Relaxed surfaces of CoCr2O4 (Fd-3m)

Miller indices refer to the conventional cell with roughly a = 8.3 Å. A slab's termination, or an adsorbate's site, needn't be the most stable one. Unless it was free, the lattice is the bulk crystal's, which may come from another functional.

A (100) slab with O added as an adsorbate (Co8Cr16O33, net moment 22 μB), relaxed in r2SCAN with the first 29 atoms held:
57
Lattice="8.315 0 0 0 8.315 0 0 0 22.595" pbc="T T F"
Co 7.276 1.039 6.455
O 2.199 0.149 6.909
O 4.037 1.929 6.909
O 0.169 2.247 6.934
O 6.386 4.278 6.909
O 8.166 6.116 6.909
O 6.068 8.146 6.934
Cr 2.171 2.092 7.04
Cr 0.013 4.25 7.04
Cr 6.223 6.144 7.04
Cr 4.065 8.302 7.04
O 1.951 4.03 7.08
O 4.285 6.364 7.08
Co 5.193 3.122 7.852
Co 1.044 7.271 7.852
O 1.979 2.176 8.939
O 0.097 4.058 8.939
O 6.139 6.336 8.939
O 4.257 8.218 8.939
Cr 0.001 2.08 9.033
Cr 2.093 4.172 8.998
Cr 4.143 6.222 8.998
Cr 6.235 8.314 9.033
O 8.213 0.102 9.076
O 6.338 1.977 9.076
O 4.074 4.241 9.117
O 2.162 6.153 9.117
Co 3.118 1.039 10.047
Co 7.276 5.197 10.047
O 6.331 0.085 10.984
O 8.231 2.002 10.974
O 2.179 4.261 11.021
O 4.067 6.137 11.01
Cr 0.053 0.029 11.09
Cr 6.25 2.061 11.095
O 4.256 2.187 11.135
Cr 4.149 4.162 11.059
Cr 2.089 6.287 11.061
O 1.982 8.208 11.078
O 6.132 4.061 11.157
O 0.103 6.344 11.155
Co 1.024 3.117 12.213
Co 5.192 7.279 12.225
Cr 4.136 1.978 13.016
O 6.077 2.2 13.013
Cr 8.246 6.247 13.049
O 0.213 8.205 13.012
O 3.924 0.11 13.119
O 2.191 1.889 13.114
Cr 6.315 4.146 13.053
O 1.942 6.433 13.096
O 4.295 3.983 13.152
O 8.187 4.31 13.162
O 6.363 6.096 13.168
Cr 2.038 0.088 13.484
Co 3.215 5.308 13.664
O 1.987 8.301 15.045

A (100) slab with CO added as an adsorbate (CCo8Cr16O33, net moment 24 μB), relaxed in r2SCAN with the first 29 atoms held:
58
Lattice="8.315 0 0 0 8.315 0 0 0 22.595" pbc="T T F"
Co 7.276 1.039 6.455
O 2.199 0.149 6.909
O 4.037 1.929 6.909
O 0.169 2.247 6.934
O 6.386 4.278 6.909
O 8.166 6.116 6.909
O 6.068 8.146 6.934
Cr 2.171 2.092 7.04
Cr 0.013 4.25 7.04
Cr 6.223 6.144 7.04
Cr 4.065 8.302 7.04
O 1.951 4.03 7.08
O 4.285 6.364 7.08
Co 5.193 3.122 7.852
Co 1.044 7.271 7.852
O 1.979 2.176 8.939
O 0.097 4.058 8.939
O 6.139 6.336 8.939
O 4.257 8.218 8.939
Cr 0.001 2.08 9.033
Cr 2.093 4.172 8.998
Cr 4.143 6.222 8.998
Cr 6.235 8.314 9.033
O 8.213 0.102 9.076
O 6.338 1.977 9.076
O 4.074 4.241 9.117
O 2.162 6.153 9.117
Co 3.118 1.039 10.047
Co 7.276 5.197 10.047
O 6.32 0.083 10.982
O 8.23 1.993 10.981
O 2.171 4.249 11.012
O 4.069 6.148 11.017
Cr 8.307 0.005 11.101
Cr 6.242 2.071 11.101
O 4.251 2.181 11.149
O 6.135 4.061 11.146
Cr 4.146 4.169 11.08
Cr 2.091 6.224 11.08
O 0.103 6.33 11.149
O 1.982 8.214 11.146
Co 1.035 3.114 12.238
Co 5.21 7.288 12.258
Cr 2.084 0.069 13.044
Cr 4.143 2.031 13.05
O 6.078 2.236 13.018
Cr 6.306 4.163 13.044
Cr 8.268 6.222 13.05
O 0.158 8.157 13.018
O 4.283 4.042 13.07
O 1.963 6.361 13.07
O 4.022 0.129 13.161
O 2.208 1.958 13.153
O 8.194 4.287 13.153
O 6.366 6.101 13.162
Co 3.448 5.526 13.931
C 3.632 5.715 15.681
O 3.737 5.825 16.82
